Relaxed surfaces of Fe3Ge (P63/mmc)

Miller indices refer to the conventional cell with roughly a = 5.2 Å, c = 4.2 Å. A slab's termination, or an adsorbate's site, needn't be the most stable one. Unless it was free, the lattice is the bulk crystal's, which may come from another functional.

A (10-10) slab (18 Fe and 6 Ge atoms, net moment 46.3 μB), relaxed in r2SCAN:
24
Lattice="4.2314 0 0 0 5.1746 0 0 0 26.0903" pbc="T T F"
Ge 3.174 0 7.043
Fe 3.174 2.587 7.29
Fe 1.058 1.312 7.807
Fe 1.058 3.862 7.807
Fe 3.174 1.317 9.321
Fe 3.174 3.858 9.321
Fe 1.058 2.587 9.972
Ge 1.058 0 10.051
Fe 3.174 0 11.632
Ge 3.174 2.587 11.557
Fe 1.058 1.254 12.312
Fe 1.058 3.92 12.312
Fe 3.174 1.254 13.778
Fe 3.174 3.92 13.778
Fe 1.058 0 14.458
Ge 1.058 2.587 14.533
Ge 3.174 0 16.039
Fe 3.174 2.587 16.118
Fe 1.058 1.317 16.769
Fe 1.058 3.858 16.769
Fe 3.174 1.312 18.283
Fe 3.174 3.862 18.283
Fe 1.058 2.587 18.8
Ge 1.058 0 19.048

A (0001) slab (18 Fe and 6 Ge atoms, net moment 46.9 μB), relaxed in r2SCAN:
24
Lattice="5.1746 0 0 -2.5873 4.4814 0 0 0 24.7184" pbc="T T F"
Ge 2.587 1.494 6.835
Fe 0 1.481 7.127
Fe -1.304 3.741 7.127
Fe 1.304 3.741 7.127
Fe 1.246 0.719 9.167
Fe 3.929 0.719 9.167
Ge 0 2.988 9.223
Fe 2.587 3.043 9.167
Fe 0 1.434 11.299
Ge 2.587 1.494 11.303
Fe -1.346 3.764 11.299
Fe 1.346 3.764 11.299
Fe 1.242 0.717 13.419
Fe 3.933 0.717 13.419
Ge 0 2.988 13.416
Fe 2.587 3.048 13.419
Ge 2.587 1.494 15.495
Fe 0 1.438 15.552
Fe -1.342 3.762 15.552
Fe 1.342 3.762 15.552
Fe 1.283 0.741 17.592
Fe 3.892 0.741 17.592
Fe 2.587 3 17.592
Ge 0 2.988 17.884

A (21-30) slab (42 Fe and 14 Ge atoms, net moment 109.3 μB), relaxed in r2SCAN:
56
Lattice="4.2314 0 0 0 13.6908 0 0 0 27.0261" pbc="T T F"
Fe 3.174 10.401 7.117
Fe 1.058 9.171 7.726
Ge 3.174 12.877 7.763
Fe 1.058 11.462 8.154
Fe 3.174 8.388 8.762
Fe 3.174 1.467 8.889
Fe 1.058 0.131 8.969
Ge 1.058 6.996 8.968
Ge 3.174 3.889 9.471
Fe 3.174 10.724 9.459
Fe 1.058 2.479 9.811
Fe 1.058 9.431 10.089
Fe 3.174 6.304 10.322
Fe 3.174 13.267 10.343
Fe 1.058 4.945 10.542
Ge 1.058 11.831 10.672
Fe 3.174 1.958 11.233
Ge 3.174 8.723 11.304
Fe 1.058 0.574 11.42
Fe 1.058 7.173 11.593
Fe 3.174 4.529 12.028
Fe 3.174 11.181 12.032
Ge 1.058 2.977 12.339
Fe 1.058 9.901 12.595
Ge 3.174 0.024 12.9
Fe 3.174 6.79 12.966
Fe 1.058 5.335 13.217
Fe 1.058 12.273 13.214
Fe 3.174 2.488 13.81
Fe 3.174 9.242 13.813
Fe 1.058 1.033 14.06
Ge 1.058 7.8 14.126
Fe 3.174 11.613 14.431
Ge 3.174 4.846 14.688
Fe 1.058 3.295 14.998
Fe 1.058 10.333 14.994
Fe 3.174 0.65 15.433
Fe 3.174 7.249 15.606
Ge 1.058 12.791 15.722
Fe 1.058 5.865 15.793
Ge 3.174 9.683 16.354
Fe 3.174 2.878 16.484
Fe 1.058 1.519 16.704
Fe 1.058 8.247 16.683
Fe 3.174 12.083 16.937
Fe 3.174 5.344 17.215
Ge 1.058 3.935 17.555
Fe 1.058 10.791 17.567
Ge 3.174 0.827 18.058
Fe 1.058 6.357 18.137
Fe 3.174 7.692 18.057
Fe 1.058 13.127 18.264
Fe 3.174 10.052 18.872
Ge 1.058 8.637 19.263
Fe 3.174 12.343 19.301
Fe 1.058 11.113 19.91

A (11-20) slab (24 Fe and 8 Ge atoms, net moment 62.9 μB), relaxed in r2SCAN:
32
Lattice="4.2314 0 0 0 8.9627 0 0 0 24.3979" pbc="T T F"
Fe 3.174 0.675 7.256
Fe 1.058 8.287 7.256
Ge 3.174 2.949 8.255
Ge 1.058 6.013 8.255
Fe 1.058 1.505 8.361
Fe 3.174 7.458 8.361
Fe 1.058 3.795 9.528
Fe 3.174 5.168 9.528
Fe 3.174 0.699 9.638
Fe 1.058 8.263 9.638
Ge 1.058 1.533 10.916
Fe 3.174 3.089 10.864
Fe 1.058 5.874 10.864
Ge 3.174 7.429 10.916
Fe 1.058 3.763 12.135
Fe 3.174 5.2 12.135
Fe 3.174 0.718 12.263
Fe 1.058 8.244 12.263
Fe 1.058 1.393 13.534
Ge 3.174 2.948 13.482
Ge 1.058 6.015 13.482
Fe 3.174 7.57 13.534
Fe 1.058 3.782 14.76
Fe 3.174 5.181 14.76
Fe 3.174 0.686 14.87
Fe 1.058 8.276 14.87
Fe 3.174 2.976 16.037
Fe 1.058 5.986 16.037
Ge 1.058 1.532 16.143
Ge 3.174 7.431 16.143
Fe 1.058 3.806 17.142
Fe 3.174 5.157 17.142
